Relaxed surfaces of InTa8Bi (I4mm)

Miller indices refer to the conventional cell with roughly a = 3.4 Å, c = 35.9 Å. A slab's termination, or an adsorbate's site, needn't be the most stable one. Unless it was free, the lattice is the bulk crystal's, which may come from another functional.

A (115) slab (10 Bi, 10 In and 80 Ta atoms), relaxed in r2SCAN+rVV10 with the first 52 atoms held:
100
Lattice="4.7265 0 0 2.3633 37.632 0 0 0 29.0727" pbc="T T F"
Ta 2.363 7.789 11.691
Ta 4.727 23.136 11.788
Ta 4.727 1.008 11.937
Ta 4.727 31.47 12.055
Ta 4.727 9.358 12.21
Ta 2.363 24.721 12.312
Ta 2.363 2.427 12.407
In 4.727 17.737 12.492
Bi 2.363 33.261 12.648
Ta 2.363 10.877 12.712
Ta 4.727 26.234 12.813
Ta 4.727 3.949 12.91
Ta 2.363 19.453 13.059
Ta 4.727 12.283 13.177
Ta 2.363 27.803 13.332
Ta 2.363 5.534 13.434
Ta 4.727 20.872 13.529
In 2.363 36.182 13.614
Bi 2.363 14.074 13.77
Ta 4.727 29.322 13.834
Ta 4.727 7.047 13.934
Ta 2.363 22.394 14.032
Ta 2.363 0.266 14.181
Ta 2.363 30.728 14.299
Ta 2.363 8.616 14.453
Ta 4.727 23.979 14.556
Ta 4.727 1.685 14.651
In 2.363 16.995 14.736
Bi 4.727 32.519 14.892
Ta 4.727 10.135 14.956
Ta 2.363 25.491 15.056
Ta 2.363 3.207 15.154
Ta 4.727 18.711 15.303
Ta 2.363 11.541 15.421
Ta 4.727 27.061 15.575
Ta 4.727 4.792 15.678
Ta 2.363 20.13 15.772
In 4.727 35.44 15.858
Bi 4.727 13.332 16.013
Ta 2.363 28.58 16.078
Ta 2.363 6.304 16.178
Ta 4.727 21.652 16.276
Ta 2.363 37.156 16.425
Ta 4.727 29.986 16.543
Ta 4.727 7.874 16.697
Ta 2.363 23.237 16.8
Ta 2.363 0.943 16.894
In 4.727 16.253 16.979
Bi 2.363 31.777 17.135
Ta 2.363 9.393 17.2
Ta 4.727 24.749 17.3
Ta 4.727 2.465 17.397
Ta 4.727 2.68 7.717
In 4.727 19.514 7.952
Ta 2.363 4.12 8.06
Ta 4.727 5.493 8.557
Ta 2.363 21.116 8.654
In 4.727 0.129 9.132
Ta 2.363 7.059 9.08
Ta 4.727 22.445 9.157
Ta 2.363 1.832 9.492
Ta 4.727 8.478 9.56
Ta 2.363 23.896 9.65
Ta 2.363 10.059 10.066
In 2.363 18.605 10.218
Ta 4.727 25.503 10.199
Ta 4.727 3.229 10.26
Ta 4.727 11.534 10.5
Ta 2.363 4.749 10.747
Bi 4.727 14.556 10.678
Ta 2.363 26.919 10.666
Ta 4.727 20.238 10.802
Ta 2.363 12.976 11.012
Ta 4.727 6.273 11.242
Ta 4.727 28.546 11.19
Ta 2.363 21.644 11.312
In 4.727 37.068 11.291
Ta 2.363 30.043 11.668
Ta 2.363 18.075 17.501
Ta 2.363 4.078 17.818
Ta 4.727 10.775 17.836
Ta 2.363 26.266 17.751
In 2.363 34.713 17.767
Ta 4.727 19.456 17.943
Ta 4.727 5.504 18.291
Ta 4.727 27.784 18.318
Bi 2.363 12.404 18.448
Ta 2.363 20.92 18.408
Ta 2.363 7.08 18.829
Ta 4.727 22.53 18.932
Ta 2.363 29.18 18.926
Ta 4.727 8.451 19.364
Ta 2.363 23.918 19.421
Bi 4.727 30.791 19.598
Ta 2.363 9.839 19.909
Ta 4.727 25.461 19.962
Ta 2.363 26.85 20.442
Ta 4.727 28.209 21.023
Bi 4.727 10.641 21.282
Bi 2.363 29.025 22.384

A (312) slab (10 Bi, 10 In and 80 Ta atoms), relaxed in r2SCAN+rVV10 with the first 38 atoms held:
100
Lattice="10.5688 0 0 2.1138 17.8956 0 0 0 25.3437" pbc="T T F"
Ta 9.512 14.626 10.703
Ta 4.228 13.026 10.798
Ta 9.512 11.359 10.897
Ta 4.228 9.769 10.991
Ta 9.512 8.119 11.088
Ta 4.228 6.521 11.183
Ta 9.512 5.043 11.27
Bi 4.228 3.16 11.382
In 4.228 0.088 11.563
Ta 11.626 16.18 11.67
Ta 6.341 14.688 11.758
Ta 11.626 13.088 11.853
Ta 11.626 9.831 12.046
Ta 6.341 11.421 11.952
Ta 6.341 8.181 12.143
Ta 1.057 6.584 12.238
Ta 6.341 5.106 12.325
Bi 1.057 3.222 12.437
In 1.057 0.151 12.618
Ta 8.455 16.243 12.725
Ta 3.171 14.75 12.813
Ta 8.455 13.151 12.908
Ta 3.171 11.484 13.007
Ta 8.455 9.894 13.101
Ta 3.171 8.244 13.198
Ta 8.455 6.646 13.293
Ta 3.171 5.168 13.38
Bi 8.455 3.285 13.492
In 8.455 0.213 13.674
Ta 5.284 16.305 13.78
Ta 10.569 14.813 13.869
Ta 5.284 13.213 13.963
Ta 10.569 11.546 14.062
Ta 5.284 9.956 14.156
Ta 5.284 6.708 14.348
Ta 10.569 8.306 14.253
Ta 10.569 5.23 14.435
Bi 5.284 3.347 14.547
Bi 3.418 3.328 7.77
Ta 8.375 14.288 7.766
Ta 3.074 12.802 7.865
Ta 3.214 15.904 7.855
Ta 8.344 11.209 8.025
Ta 8.178 5.34 8.052
Ta 8.308 8.116 8.111
Ta 3.056 9.602 8.091
Ta 3.09 6.457 8.221
Bi 10.503 3.537 8.538
Ta 10.578 15.826 8.519
In 3.049 0.353 8.568
Ta 5.275 14.342 8.615
Ta 10.525 12.879 8.715
Ta 5.219 11.23 8.799
Ta 10.529 9.68 8.886
Ta 5.231 8.033 8.972
Ta 5.333 5.026 9.08
Ta 10.462 6.518 9.065
In 10.394 0.092 9.468
Ta 7.379 16.05 9.457
Ta 2.088 14.519 9.72
Ta 7.415 12.934 9.84
Ta 2.119 11.324 9.894
Bi 7.479 3.202 9.976
Ta 7.38 9.71 10.013
Ta 2.071 4.878 10.097
Ta 2.116 8.093 10.078
Ta 7.384 6.546 10.198
Ta 4.255 16.196 10.418
In 9.465 17.878 10.409
In 5.304 0.285 14.607
Ta 7.422 14.839 14.834
Ta 2.122 16.385 14.857
Ta 2.115 13.273 14.974
Ta 2.128 10.025 15.143
Ta 7.394 11.628 15.067
Ta 2.119 6.85 15.322
Ta 7.388 8.407 15.268
Ta 7.438 5.211 15.614
Bi 2.033 3.519 15.947
Ta 4.348 14.944 15.977
Ta 9.494 16.402 16.015
Ta 9.553 13.354 16.057
In 2.071 0.106 16.231
Ta 9.546 10.125 16.242
Ta 4.285 11.685 16.155
Ta 9.61 6.94 16.45
Ta 4.27 8.473 16.366
In 9.479 0.562 16.592
Ta 4.158 5.473 16.618
Ta 6.597 16.425 16.728
Ta 11.668 14.912 16.811
Ta 11.709 11.76 16.924
Ta 6.444 13.375 16.869
Ta 6.429 10.152 17.057
Ta 1.175 8.645 17.196
Bi 9.57 4 17.304
Ta 6.387 6.994 17.282
In 6.449 0.87 17.426
Ta 1.322 5.875 17.582
Bi 6.082 3.869 18.037
